Relaxed structures: R-3 Pd20Te7(10-11) on R-3m TlBiTe2(11-20)

2 cells of Pd20Te7(10-11) on 2 of TlBiTe2(11-20), with [01-1-1] along [1-100]; the film is strained by +1.4% and +0.0% in the plane and −0.7% along its normal. The learned potential PET-MAD placed the film on the substrate, for up to three pairs of terminations. DFT then relaxed up to 6 Å on each side of the interface, with the rest of the substrate held and the rest of the film rigid, and the same atoms of each slab alone.

The interface (20 Bi, 80 Pd, 68 Te and 20 Tl atoms), relaxed in r2SCAN+rVV10:
188
Lattice="7.8488 0 0 -2.6163 15.6055 0 0 0 50.4" pbc="T T F"
Tl 6.518 7.775 7.032
Tl 1.285 15.578 7.032
Te 6.56 2.129 7.175
Te 3.891 5.673 7.179
Te 1.327 9.932 7.175
Te -1.342 13.476 7.179
Bi 1.286 3.884 7.461
Bi 3.903 11.686 7.461
Bi 5.224 3.903 9.218
Bi -0.009 11.706 9.218
Tl 2.612 7.798 9.336
Tl 5.229 15.601 9.336
Te 2.646 2.084 9.363
Te -0.033 5.71 9.362
Te 5.263 9.887 9.363
Te 2.583 13.513 9.362
Tl 3.924 0 11.711
Te 6.541 2.132 11.711
Bi 1.308 3.901 11.711
Te 3.924 5.671 11.711
Tl -1.308 7.803 11.711
Te 1.308 9.935 11.711
Bi 3.924 11.704 11.711
Te -1.308 13.473 11.711
Tl 0 0 13.977
Te 2.616 2.132 13.977
Bi 5.232 3.901 13.977
Te 0 5.671 13.977
Tl 2.616 7.803 13.977
Te 5.232 9.935 13.977
Bi 0 11.704 13.977
Te 2.616 13.473 13.977
Tl 3.924 0 16.242
Te 6.541 2.132 16.242
Bi 1.308 3.901 16.242
Te 3.924 5.671 16.242
Tl -1.308 7.803 16.242
Te 1.308 9.935 16.242
Bi 3.924 11.704 16.242
Te -1.308 13.473 16.242
Tl 0 0 18.508
Te 2.616 2.132 18.508
Bi 5.232 3.901 18.508
Te 0 5.671 18.508
Tl 2.616 7.803 18.508
Te 5.232 9.935 18.508
Bi 0 11.704 18.508
Te 2.616 13.473 18.508
Tl 3.924 0 20.774
Te 6.541 2.132 20.774
Bi 1.308 3.901 20.774
Te 3.924 5.671 20.774
Tl -1.308 7.803 20.774
Te 1.308 9.935 20.774
Bi 3.924 11.704 20.774
Te -1.308 13.473 20.774
Te 2.681 2.075 22.978
Te 2.62 13.467 23.001
Tl -2.575 15.58 22.975
Bi 5.288 3.935 23.098
Te 0.02 5.67 23.097
Te 5.2 9.973 23.128
Bi -0.004 11.722 23.141
Tl 2.604 7.803 23.225
Te 6.631 2.024 25.144
Bi 1.437 3.775 25.112
Bi 3.912 11.742 25.225
Te -1.377 13.592 25.236
Tl 1.475 15.505 25.26
Te 4.005 5.567 25.367
Te 1.27 10.039 25.405
Tl 6.454 8.003 25.594
Te 0.145 5.77 27.348
Te 2.417 1.611 27.367
Tl 2.855 7.978 27.402
Tl 6.055 3.187 27.809
Te 5.096 10.229 27.786
Bi -0.044 12.428 27.874
Te 2.661 13.63 27.877
Bi 2.746 4.424 28.573
Pd 0.352 14.992 29.053
Te -2.521 15.308 29.091
Pd 0.743 7.687 29.24
Pd 0.825 2.302 29.427
Pd 3.753 11.808 29.443
Pd -0.586 10.249 29.453
Te 5.822 6.897 29.653
Pd 0.201 5.138 30.039
Pd 6.002 1.593 30.115
Pd 5.166 4.352 30.121
Pd 3.253 6.575 30.227
Pd 4.335 9.232 30.231
Pd -1.533 13.121 30.15
Pd 3.121 14.356 30.387
Te 1.751 9.585 30.685
Pd 1.19 12.194 30.654
Te 3.535 1.355 30.878
Pd 2.472 3.795 31.218
Pd 0.217 0.377 31.617
Pd -1.192 8.343 31.598
Te -0.396 3.195 31.664
Te 5.894 11.018 31.652
Pd 0.066 14.623 31.936
Pd 1.245 6.938 32.035
Pd 6.295 5.649 32.461
Pd 3.402 10.971 32.512
Pd 4.919 13.362 32.638
Pd 5.299 0.372 32.651
Pd 4.931 3.181 32.673
Pd 3.876 8.171 32.671
Te 3.546 5.547 32.891
Te 2.242 13.342 32.858
Pd 2.506 1.722 33.3
Pd 1.124 9.552 33.25
Pd -0.265 12.167 33.308
Pd 0.942 4.535 33.494
Pd 7.522 1.868 33.952
Pd 6.138 9.687 33.963
Te -0.325 7.362 34.118
Te -1.602 15.135 34.08
Pd 2.171 6.779 34.912
Pd 5.004 6.9 34.918
Pd 0.863 14.582 34.912
Pd 3.696 14.703 34.918
Te 4.775 1.534 34.998
Te 3.467 9.337 34.998
Pd 3.248 3.967 35.08
Pd 6.077 4.09 35.096
Pd 1.94 11.77 35.08
Pd 4.769 11.893 35.096
Te 0.716 3.537 35.894
Te -0.592 11.34 35.894
Pd 2.127 1.232 36.066
Pd 0.819 9.035 36.066
Pd 7.091 1.307 36.675
Pd -0.667 6.544 36.698
Pd 5.783 9.11 36.675
Pd -1.975 14.347 36.698
Te 4.67 5.385 37.109
Te 3.361 13.188 37.109
Pd 1.945 5.314 37.387
Pd 3.369 7.756 37.383
Pd 0.637 13.117 37.387
Pd 2.061 15.559 37.383
Pd 4.208 2.764 37.473
Pd 2.9 10.567 37.473
Pd 6.827 3.945 37.877
Pd 5.518 11.747 37.877
Te 2.256 0.004 38.385
Pd 1.475 2.691 38.352
Te 0.948 7.807 38.385
Pd 0.167 10.494 38.352
Pd 5.419 6.86 39.128
Pd 4.111 14.663 39.128
Te 6.204 1.685 39.201
Te 4.895 9.488 39.201
Pd 0.034 5.738 39.628
Pd -1.274 13.541 39.628
Pd 4.971 4.197 39.918
Pd 3.662 12 39.918
Pd 3.628 1.668 40.09
Pd 2.751 6.748 40.148
Pd 2.32 9.47 40.09
Pd 1.443 14.551 40.148
Pd 0.74 0.836 40.316
Te 2.325 4.115 40.333
Pd -0.568 8.639 40.316
Te 1.017 11.918 40.333
Pd -0.36 3.318 40.983
Pd -1.669 11.12 40.983
Pd 6.221 0.15 41.752
Pd 4.913 7.953 41.752
Te 6.323 5.669 41.862
Te 5.015 13.471 41.862
Pd 3.825 5.202 42.305
Pd 1.11 5.465 42.295
Pd 2.517 13.004 42.305
Pd -0.198 13.268 42.295
Pd 2.094 2.53 42.365
Pd 4.971 2.612 42.353
Pd 0.785 10.332 42.365
Pd 3.663 10.415 42.353
Te 3.638 0.164 42.623
Te 2.33 7.967 42.623
Pd -0.291 7.786 42.861
Pd -1.599 15.589 42.861
Te 7.438 2.115 43.369
Te 6.13 9.918 43.369

The slab of R-3m TlBiTe2(11-20) alone (20 Bi, 40 Te and 20 Tl atoms), relaxed in r2SCAN+rVV10:
80
Lattice="7.8488 0 0 -2.6163 15.6055 0 0 0 34.56" pbc="T T F"
Tl 6.518 7.775 6.973
Tl 1.285 15.578 6.973
Te 6.56 2.129 7.117
Te 3.891 5.673 7.12
Te 1.327 9.932 7.117
Te -1.342 13.476 7.12
Bi 1.286 3.884 7.402
Bi 3.903 11.686 7.402
Bi 5.224 3.903 9.16
Bi -0.009 11.706 9.16
Te 2.646 2.084 9.304
Te -0.033 5.71 9.304
Tl 2.612 7.798 9.278
Te 5.263 9.887 9.304
Te 2.583 13.513 9.304
Tl 5.229 15.601 9.278
Tl 3.924 0 11.652
Te 6.541 2.132 11.652
Bi 1.308 3.901 11.652
Te 3.924 5.671 11.652
Tl -1.308 7.803 11.652
Te 1.308 9.935 11.652
Bi 3.924 11.704 11.652
Te -1.308 13.473 11.652
Tl 0 0 13.918
Te 2.616 2.132 13.918
Bi 5.232 3.901 13.918
Te 0 5.671 13.918
Tl 2.616 7.803 13.918
Te 5.232 9.935 13.918
Bi 0 11.704 13.918
Te 2.616 13.473 13.918
Tl 3.924 0 16.184
Te 6.541 2.132 16.184
Bi 1.308 3.901 16.184
Te 3.924 5.671 16.184
Tl -1.308 7.803 16.184
Te 1.308 9.935 16.184
Bi 3.924 11.704 16.184
Te -1.308 13.473 16.184
Tl 0 0 18.45
Te 2.616 2.132 18.45
Bi 5.232 3.901 18.45
Te 0 5.671 18.45
Tl 2.616 7.803 18.45
Te 5.232 9.935 18.45
Bi 0 11.704 18.45
Te 2.616 13.473 18.45
Tl 3.924 0 20.715
Te 6.541 2.132 20.715
Bi 1.308 3.901 20.715
Te 3.924 5.671 20.715
Tl -1.308 7.803 20.715
Te 1.308 9.935 20.715
Bi 3.924 11.704 20.715
Te -1.308 13.473 20.715
Bi 5.226 3.895 22.83
Bi -0.007 11.698 22.83
Te 2.608 2.144 22.918
Te 0.013 5.666 22.921
Tl 2.613 7.799 22.889
Te 5.224 9.946 22.918
Te 2.629 13.469 22.921
Tl 5.229 15.602 22.889
Te 6.571 2.107 25.236
Te 3.909 5.704 25.231
Te 1.339 9.91 25.236
Te -1.324 13.507 25.231
Tl 3.928 0.003 25.342
Tl -1.305 7.806 25.342
Bi 1.296 3.924 25.462
Bi 3.913 11.726 25.462
Bi 5.2 3.882 27.131
Bi -0.032 11.685 27.131
Te 2.65 2.167 27.491
Te -0.02 5.67 27.49
Tl 2.586 7.774 27.528
Te 5.267 9.97 27.491
Te 2.596 13.473 27.49
Tl 5.202 15.576 27.528

The strained slab of R-3 Pd20Te7(10-11) alone (80 Pd and 28 Te atoms), relaxed in r2SCAN+rVV10:
108
Lattice="7.8488 0 0 -2.6163 15.6055 0 0 0 28" pbc="T T F"
Te 6.185 7.422 6.938
Te 5.07 15.236 6.857
Pd 1.498 7.677 7.461
Pd 0.389 15.256 7.525
Pd -0.398 9.851 7.606
Pd 1.093 1.88 7.722
Pd 6.099 1.538 7.893
Pd 4.602 9.292 8.01
Pd 3.818 11.959 8.014
Pd 5.172 4.188 8.068
Pd -0.189 5.663 8.085
Pd -1.538 13.391 8.089
Pd 3.981 6.579 8.24
Pd 2.925 14.422 8.252
Te 3.603 2.013 8.386
Te 2.103 9.951 8.415
Pd 0.945 12.358 8.551
Pd 2.245 4.344 8.711
Te -0.403 3.368 9.223
Te -1.847 11.131 9.298
Pd 0.028 0.179 9.532
Pd -1.167 8.062 9.489
Pd 1.407 6.866 9.977
Pd -0.034 14.66 10.051
Pd 5.043 0.475 10.446
Pd 6.224 5.574 10.509
Pd 3.873 8.233 10.508
Pd 4.782 3.211 10.602
Pd 3.492 10.994 10.592
Pd 4.936 13.336 10.562
Te 3.556 5.587 10.687
Te 2.227 13.416 10.655
Pd 2.335 1.804 10.813
Pd 1.125 9.544 10.926
Pd -0.26 12.11 11.18
Pd 0.972 4.406 11.266
Pd 7.349 1.981 11.584
Pd 6.096 9.746 11.657
Te -0.315 7.444 11.938
Te -1.649 15.309 11.975
Pd 2.178 6.832 12.729
Pd 5.011 6.953 12.736
Pd 0.87 14.635 12.729
Pd 3.703 14.755 12.736
Te 4.781 1.587 12.816
Te 3.473 9.389 12.816
Pd 3.255 4.02 12.898
Pd 6.084 4.143 12.913
Pd 1.947 11.823 12.898
Pd 4.776 11.945 12.913
Te 0.722 3.59 13.712
Te -0.586 11.393 13.712
Pd 2.134 1.285 13.884
Pd 0.826 9.087 13.884
Pd 7.098 1.36 14.493
Pd -0.66 6.597 14.516
Pd 5.79 9.163 14.493
Pd -1.968 14.4 14.516
Te 4.676 5.438 14.927
Te 3.368 13.241 14.927
Pd 4.684 0.006 15.2
Pd 1.952 5.367 15.205
Pd 3.376 7.809 15.2
Pd 0.644 13.169 15.205
Pd 4.215 2.817 15.291
Pd 2.907 10.62 15.291
Pd 6.833 3.997 15.694
Pd 5.525 11.8 15.694
Te 2.263 0.057 16.203
Pd 1.482 2.744 16.17
Te 0.954 7.86 16.203
Pd 0.173 10.546 16.17
Pd 5.425 6.913 16.945
Pd 4.117 14.715 16.945
Te 6.21 1.738 17.019
Te 4.902 9.54 17.019
Pd 0.041 5.791 17.446
Pd -1.267 13.594 17.446
Pd 4.977 4.25 17.736
Pd 3.669 12.053 17.736
Pd 3.635 1.72 17.908
Pd 2.327 9.523 17.908
Pd 2.758 6.801 17.966
Pd 1.45 14.604 17.966
Pd 0.747 0.889 18.134
Pd -0.561 8.691 18.134
Te 2.332 4.168 18.151
Te 1.024 11.971 18.151
Pd -0.354 3.37 18.801
Pd -1.662 11.173 18.801
Pd 6.228 0.203 19.57
Pd 4.92 8.006 19.57
Te 6.329 5.721 19.679
Te 5.021 13.524 19.679
Pd 3.832 5.254 20.123
Pd 1.117 5.518 20.112
Pd 2.523 13.057 20.123
Pd -0.191 13.321 20.112
Pd 2.1 2.583 20.183
Pd 4.978 2.665 20.171
Pd 0.792 10.385 20.183
Pd 3.669 10.467 20.171
Te 3.645 0.217 20.441
Te 2.336 8.02 20.441
Pd 1.024 0.036 20.679
Pd -0.285 7.839 20.679
Te 7.445 2.168 21.187
Te 6.137 9.971 21.187

The interface (20 Bi, 80 Pd, 68 Te and 20 Tl atoms), relaxed in r2SCAN+rVV10:
188
Lattice="7.8488 0 0 -2.6163 15.6055 0 0 0 50.4" pbc="T T F"
Tl 6.518 7.775 6.895
Tl 1.285 15.578 6.895
Te 6.56 2.129 7.038
Te 3.891 5.673 7.041
Te 1.327 9.932 7.038
Te -1.342 13.476 7.041
Bi 1.286 3.884 7.324
Bi 3.903 11.686 7.324
Bi 5.224 3.903 9.081
Bi -0.009 11.706 9.081
Te 2.646 2.084 9.225
Te -0.033 5.71 9.225
Tl 2.612 7.798 9.199
Te 5.263 9.887 9.225
Te 2.583 13.513 9.225
Tl 5.229 15.601 9.199
Tl 3.924 0 11.574
Te 6.541 2.132 11.574
Bi 1.308 3.901 11.574
Te 3.924 5.671 11.574
Tl -1.308 7.803 11.574
Te 1.308 9.935 11.574
Bi 3.924 11.704 11.574
Te -1.308 13.473 11.574
Tl 0 0 13.839
Te 2.616 2.132 13.839
Bi 5.232 3.901 13.839
Te 0 5.671 13.839
Tl 2.616 7.803 13.839
Te 5.232 9.935 13.839
Bi 0 11.704 13.839
Te 2.616 13.473 13.839
Tl 3.924 0 16.105
Te 6.541 2.132 16.105
Bi 1.308 3.901 16.105
Te 3.924 5.671 16.105
Tl -1.308 7.803 16.105
Te 1.308 9.935 16.105
Bi 3.924 11.704 16.105
Te -1.308 13.473 16.105
Tl 0 0 18.371
Te 2.616 2.132 18.371
Bi 5.232 3.901 18.371
Te 0 5.671 18.371
Tl 2.616 7.803 18.371
Te 5.232 9.935 18.371
Bi 0 11.704 18.371
Te 2.616 13.473 18.371
Tl 3.924 0 20.637
Te 6.541 2.132 20.637
Bi 1.308 3.901 20.637
Te 3.924 5.671 20.637
Tl -1.308 7.803 20.637
Te 1.308 9.935 20.637
Bi 3.924 11.704 20.637
Te -1.308 13.473 20.637
Tl 2.721 7.727 22.781
Te 2.639 13.514 22.765
Te 5.334 9.855 22.944
Bi 0.017 11.706 22.889
Te 2.574 2.223 22.961
Bi 5.333 3.922 22.985
Te 0.009 5.703 23.014
Tl -2.561 15.543 23.05
Te 1.462 9.829 24.793
Tl 4.004 0.003 24.983
Te 3.905 5.761 25.126
Bi 4.03 11.791 25.073
Te 6.603 2.117 25.231
Bi 1.3 3.783 25.202
Te -1.184 13.371 25.356
Tl 6.457 7.866 25.547
Te 2.612 1.755 27.226
Tl 2.005 7.623 27.245
Te 2.638 13.586 27.174
Bi 4.86 3.853 27.438
Bi 0.5 11.296 27.35
Te 4.514 10.076 27.545
Te 0.453 5.014 28.572
Tl -1.359 14.002 28.636
Pd -1.595 11.048 29.197
Pd 2.496 10.36 29.316
Pd 4.052 12.78 29.299
Pd 3.047 5.037 29.408
Pd 1.169 12.909 29.403
Te 5.511 0.203 29.565
Pd 3.864 2.369 29.627
Pd 6.755 2.618 29.551
Pd 5.845 5.272 29.6
Te 4.316 7.419 29.618
Te 0.206 9.442 30.291
Pd 1.625 7.212 30.426
Te 1.404 1.854 30.484
Pd 0.329 15.278 30.582
Pd 5.16 15.212 30.881
Pd 0.186 4.776 31.25
Pd -1.145 7.321 31.309
Pd -1.241 12.778 31.259
Te 4.057 11.544 31.573
Te 5.361 3.738 31.74
Pd 1.29 11.391 31.725
Pd 2.751 13.908 31.69
Pd 3.565 8.929 31.797
Pd 4.901 1.136 32.043
Pd 2.703 3.608 31.976
Pd 4.14 6.14 31.996
Pd -1.62 10.119 32.165
Pd -0.342 2.248 32.396
Te 1.631 6.162 32.904
Pd 0.85 8.758 32.878
Te 0.372 13.917 32.898
Pd 2.102 0.905 32.958
Pd 6.377 5.266 33.599
Te 5.525 7.949 33.585
Pd 4.917 12.956 33.585
Te 4.264 15.584 33.568
Pd 0.935 3.868 34.134
Pd -0.398 11.639 34.081
Pd 3.546 5.054 34.528
Pd 2.238 12.857 34.528
Pd 4.385 0.063 34.615
Pd 5.811 2.503 34.616
Pd 3.077 7.866 34.615
Pd 4.503 10.306 34.616
Te 3.082 2.434 34.892
Te 1.774 10.237 34.892
Pd 0.568 1.283 35.306
Pd 0.654 6.52 35.322
Pd -0.74 9.086 35.306
Pd -0.654 14.323 35.322
Pd 5.617 6.595 35.932
Pd 4.309 14.398 35.932
Te 7.036 4.29 36.106
Te 5.728 12.093 36.106
Pd 1.675 3.727 36.912
Pd 4.508 3.847 36.919
Pd 0.367 11.53 36.912
Pd 3.2 11.65 36.919
Te 2.97 6.284 36.999
Te 1.662 14.087 36.999
Pd 2.752 0.914 37.081
Pd 5.581 1.037 37.096
Pd 1.444 8.717 37.081
Pd 4.273 8.84 37.096
Te 0.219 0.484 37.895
Te -1.089 8.287 37.895
Pd 0.323 5.982 38.066
Pd -0.985 13.785 38.066
Pd 6.787 3.526 38.625
Pd 5.479 11.328 38.625
Pd 5.363 6.087 38.788
Pd 4.055 13.89 38.788
Te 4.149 2.289 39.056
Te 2.841 10.092 39.056
Pd 2.951 4.707 39.273
Pd 1.643 12.509 39.273
Pd 1.443 2.256 39.376
Pd 2.503 7.503 39.417
Pd 0.135 10.059 39.376
Pd 1.195 15.305 39.417
Pd 6.411 1.039 39.917
Pd 5.103 8.842 39.917
Te 0.549 4.72 40.425
Te -0.76 12.523 40.425
Pd -0.251 7.476 40.453
Pd -1.559 15.279 40.453
Pd 5.158 3.736 40.915
Pd 3.85 11.539 40.915
Te 4.357 6.484 41.206
Te 3.049 14.287 41.206
Pd -0.19 2.687 41.803
Pd 2.514 3.252 41.77
Pd -1.498 10.49 41.803
Pd 1.206 11.054 41.77
Pd 4.401 1.103 41.977
Pd 1.832 6.35 42.016
Pd 3.093 8.905 41.977
Pd 0.524 14.153 42.016
Pd 6.804 5.456 42.378
Pd 5.496 13.258 42.378
Pd 7.037 0.238 42.706
Te 1.783 0.84 42.692
Pd 5.728 8.04 42.706
Te 0.475 8.643 42.692
Pd 4.085 4.939 43.21
Pd 2.777 12.742 43.21
Te 5.686 2.851 43.494
Te 4.378 10.653 43.494

The strained slab of R-3 Pd20Te7(10-11) alone (80 Pd and 28 Te atoms), relaxed in r2SCAN+rVV10:
108
Lattice="7.8488 0 0 -2.6163 15.6055 0 0 0 28" pbc="T T F"
Te 3.66 7.393 6.595
Te 2.35 15.174 6.596
Pd 5.673 5.878 7.624
Pd 4.363 13.666 7.633
Pd 4.103 2.34 7.655
Pd 2.959 5.125 7.684
Pd 2.804 10.138 7.654
Pd 1.651 12.912 7.697
Pd 6.662 0.843 8.05
Pd 5.369 8.659 8.044
Te 1.498 2.013 8.198
Te 0.2 9.826 8.201
Pd 1.822 7.633 8.457
Pd 0.52 15.437 8.46
Pd 0.437 4.628 8.741
Pd -0.865 12.426 8.762
Te 5.644 3.844 9.162
Te 4.348 11.633 9.171
Pd -0.756 7.076 9.525
Pd -2.063 14.88 9.523
Pd 2.901 3.596 9.934
Pd 4.068 6.292 9.917
Pd 1.609 11.388 9.947
Pd 2.758 14.102 9.918
Pd 4.877 1.383 10.098
Pd 3.577 9.172 10.094
Pd -0.25 2.316 10.191
Pd -1.545 10.104 10.202
Te 1.529 6.13 10.654
Te 0.225 13.944 10.662
Pd 2.18 1.025 10.821
Pd 0.881 8.815 10.827
Pd 6.211 5.109 11.425
Pd 4.901 12.915 11.425
Te 6.837 0.104 11.456
Te 5.528 7.898 11.459
Pd 0.932 3.926 12.002
Pd -0.376 11.733 12
Pd 3.564 5.081 12.41
Pd 2.256 12.884 12.41
Pd 4.403 0.09 12.497
Pd 5.829 2.53 12.498
Pd 3.095 7.893 12.497
Pd 4.521 10.333 12.498
Te 3.1 2.461 12.775
Te 1.792 10.264 12.775
Pd 0.586 1.31 13.188
Pd 0.672 6.547 13.204
Pd -0.722 9.113 13.188
Pd -0.636 14.35 13.204
Pd 5.635 6.622 13.815
Pd 4.327 14.425 13.815
Te 7.053 4.317 13.989
Te 5.745 12.12 13.989
Pd 1.693 3.754 14.794
Pd 4.526 3.874 14.801
Pd 0.385 11.556 14.794
Pd 3.217 11.677 14.801
Te 2.988 6.311 14.881
Te 1.68 14.113 14.881
Pd 2.77 0.941 14.963
Pd 5.599 1.064 14.979
Pd 1.462 8.744 14.963
Pd 4.291 8.867 14.979
Te 0.237 0.511 15.777
Te -1.071 8.314 15.777
Pd 0.341 6.009 15.949
Pd -0.967 13.811 15.949
Pd 6.805 3.552 16.508
Pd 5.497 11.355 16.508
Pd 5.381 6.114 16.67
Pd 4.073 13.917 16.67
Te 4.167 2.316 16.938
Te 2.859 10.118 16.938
Pd 2.969 4.734 17.156
Pd 1.661 12.536 17.156
Pd 1.461 2.283 17.259
Pd 2.521 7.529 17.299
Pd 0.152 10.086 17.259
Pd 1.213 15.332 17.299
Pd 6.429 1.066 17.8
Pd 5.121 8.868 17.8
Te 0.567 4.747 18.308
Pd -0.233 7.503 18.335
Te -0.742 12.55 18.308
Pd -1.541 15.306 18.335
Pd 5.176 3.763 18.797
Pd 3.868 11.566 18.797
Te 4.375 6.511 19.089
Te 3.066 14.314 19.089
Pd -0.172 2.714 19.685
Pd 2.532 3.279 19.652
Pd -1.48 10.517 19.685
Pd 1.224 11.081 19.652
Pd 4.419 1.129 19.859
Pd 1.85 6.377 19.898
Pd 3.111 8.932 19.859
Pd 0.542 14.18 19.898
Pd 6.822 5.482 20.261
Pd 5.514 13.285 20.261
Pd 7.054 0.265 20.588
Te 1.801 0.867 20.574
Pd 5.746 8.067 20.588
Te 0.493 8.67 20.574
Pd 4.103 4.966 21.093
Pd 2.794 12.769 21.093
Te 5.704 2.878 21.377
Te 4.396 10.68 21.377

The interface (20 Bi, 80 Pd, 68 Te and 20 Tl atoms), relaxed in r2SCAN+rVV10:
188
Lattice="7.8488 0 0 -2.6163 15.6055 0 0 0 50.4" pbc="T T F"
Tl 6.518 7.775 6.969
Tl 1.285 15.578 6.969
Te 6.56 2.129 7.113
Te 3.891 5.673 7.116
Te 1.327 9.932 7.113
Te -1.342 13.476 7.116
Bi 1.286 3.884 7.398
Bi 3.903 11.686 7.398
Bi 5.224 3.903 9.156
Bi -0.009 11.706 9.156
Te 2.646 2.084 9.3
Te -0.033 5.71 9.3
Tl 2.612 7.798 9.274
Te 5.263 9.887 9.3
Te 2.583 13.513 9.3
Tl 5.229 15.601 9.274
Tl 3.924 0 11.648
Te 6.541 2.132 11.648
Bi 1.308 3.901 11.648
Te 3.924 5.671 11.648
Tl -1.308 7.803 11.648
Te 1.308 9.935 11.648
Bi 3.924 11.704 11.648
Te -1.308 13.473 11.648
Tl 0 0 13.914
Te 2.616 2.132 13.914
Bi 5.232 3.901 13.914
Te 0 5.671 13.914
Tl 2.616 7.803 13.914
Te 5.232 9.935 13.914
Bi 0 11.704 13.914
Te 2.616 13.473 13.914
Tl 3.924 0 16.18
Te 6.541 2.132 16.18
Bi 1.308 3.901 16.18
Te 3.924 5.671 16.18
Tl -1.308 7.803 16.18
Te 1.308 9.935 16.18
Bi 3.924 11.704 16.18
Te -1.308 13.473 16.18
Tl 0 0 18.445
Te 2.616 2.132 18.445
Bi 5.232 3.901 18.445
Te 0 5.671 18.445
Tl 2.616 7.803 18.445
Te 5.232 9.935 18.445
Bi 0 11.704 18.445
Te 2.616 13.473 18.445
Tl 3.924 0 20.711
Te 6.541 2.132 20.711
Bi 1.308 3.901 20.711
Te 3.924 5.671 20.711
Tl -1.308 7.803 20.711
Te 1.308 9.935 20.711
Bi 3.924 11.704 20.711
Te -1.308 13.473 20.711
Bi 5.226 3.894 22.949
Te 0.007 5.697 22.864
Bi 0.074 11.751 22.914
Te 2.651 13.507 22.918
Tl -0.006 0.099 22.987
Te 2.644 2.12 22.993
Tl 2.648 7.739 22.976
Te 5.248 9.98 23.014
Te 6.467 2.171 25.159
Bi 4.057 11.712 25.192
Te -1.234 13.584 25.193
Bi 1.179 3.829 25.284
Te 3.962 5.619 25.276
Te 1.464 9.938 25.286
Tl -0.987 7.479 25.462
Tl 1.483 15.477 25.485
Te 5.395 9.805 27.091
Tl 7.561 0.039 27.241
Te 2.566 2.088 27.261
Bi 0.218 11.802 27.257
Tl 3.235 7.602 27.568
Bi 4.978 4.081 27.786
Te -0.064 5.296 27.76
Te 2.78 13.337 28.018
Pd -0.887 10.257 29.25
Pd 0.975 1.905 29.361
Te 0.585 8.05 29.479
Te -0.5 15.104 29.533
Pd 2.08 14.963 30.076
Te 5.922 1.863 30.184
Pd -0.622 4.345 30.247
Pd 4.361 4.962 30.292
Pd 3.115 7.409 30.336
Pd 5.95 7.423 30.291
Pd -1.988 12.629 30.313
Te 4.412 9.818 30.408
Pd 3.05 12.218 30.409
Pd 4.803 15.246 30.384
Te 1.999 3.969 31.019
Te 0.436 11.857 31.114
Pd 3.309 1.561 31.204
Pd 1.779 9.605 31.286
Pd 0.451 6.999 31.925
Pd -0.998 9.59 31.936
Pd 0.455 1.763 32.041
Pd -0.871 14.815 32.104
Pd 5.372 3.222 32.442
Te 5.813 5.864 32.396
Te 4.384 13.646 32.441
Pd 1.681 13.614 32.645
Pd 5.777 0.453 32.666
Pd 3.045 5.781 32.699
Pd 4.469 8.246 32.739
Pd 3.948 11.039 32.774
Pd 0.157 4.423 33.022
Pd -1.269 12.208 33.131
Pd 2.667 3.109 33.566
Te 3.332 0.499 33.698
Te 1.975 8.265 33.667
Pd 1.206 10.938 33.684
Te 7.224 2.227 34.363
Pd -1.145 7.31 34.38
Te 5.937 9.961 34.38
Pd -2.507 15.136 34.384
Pd 1.308 5.999 34.908
Pd 0 13.801 34.908
Pd 3.928 7.172 35.309
Pd 2.62 14.975 35.309
Pd 4.768 2.181 35.396
Pd 6.194 4.621 35.397
Pd 3.459 9.984 35.396
Pd 4.886 12.424 35.397
Te 3.465 4.553 35.673
Te 2.157 12.355 35.673
Pd 2.345 0.835 36.103
Pd 0.951 3.401 36.087
Pd 1.037 8.638 36.103
Pd -0.357 11.204 36.087
Pd 7.308 0.91 36.713
Pd 6 8.713 36.713
Te -0.431 6.408 36.887
Te -1.739 14.211 36.887
Pd 2.058 5.845 37.693
Pd 4.89 5.965 37.699
Pd 0.75 13.648 37.693
Pd 3.582 13.768 37.699
Te 4.661 0.599 37.78
Te 3.353 8.402 37.78
Pd 3.134 3.033 37.861
Pd 5.964 3.155 37.877
Pd 1.826 10.835 37.861
Pd 4.656 10.958 37.877
Te 0.584 2.595 38.675
Te -0.724 10.398 38.675
Pd 2.086 0.37 38.864
Pd 0.778 8.173 38.864
Pd -0.7 5.776 39.406
Pd -2.009 13.579 39.406
Pd 7.085 0.516 39.807
Pd 5.777 8.319 39.807
Te 4.547 4.375 39.862
Te 3.239 12.178 39.862
Pd 3.433 6.807 40.017
Pd 2.124 14.61 40.017
Pd 1.854 4.447 40.091
Pd 0.546 12.25 40.091
Pd 4.355 1.754 40.17
Pd 3.047 9.556 40.17
Pd 6.816 3.295 40.664
Pd 5.508 11.098 40.664
Te 0.99 6.821 41.149
Te -0.318 14.623 41.149
Pd 1.487 1.931 41.156
Pd 0.179 9.734 41.156
Pd 5.64 5.743 41.78
Pd 4.331 13.545 41.78
Te 5.959 0.316 42.285
Te 4.651 8.119 42.285
Pd 4.649 3.28 42.532
Pd 3.341 11.083 42.532
Pd 0.229 4.856 42.59
Pd 2.959 5.598 42.578
Pd -1.079 12.659 42.59
Pd 1.651 13.4 42.578
Pd 3.442 0.772 42.726
Pd 2.134 8.575 42.726
Pd -0.609 7.694 42.916
Pd -1.917 15.496 42.916
Pd 7.284 2.35 43.131
Pd 5.976 10.153 43.131
Te 2.084 3.106 43.446
Te 0.776 10.909 43.446
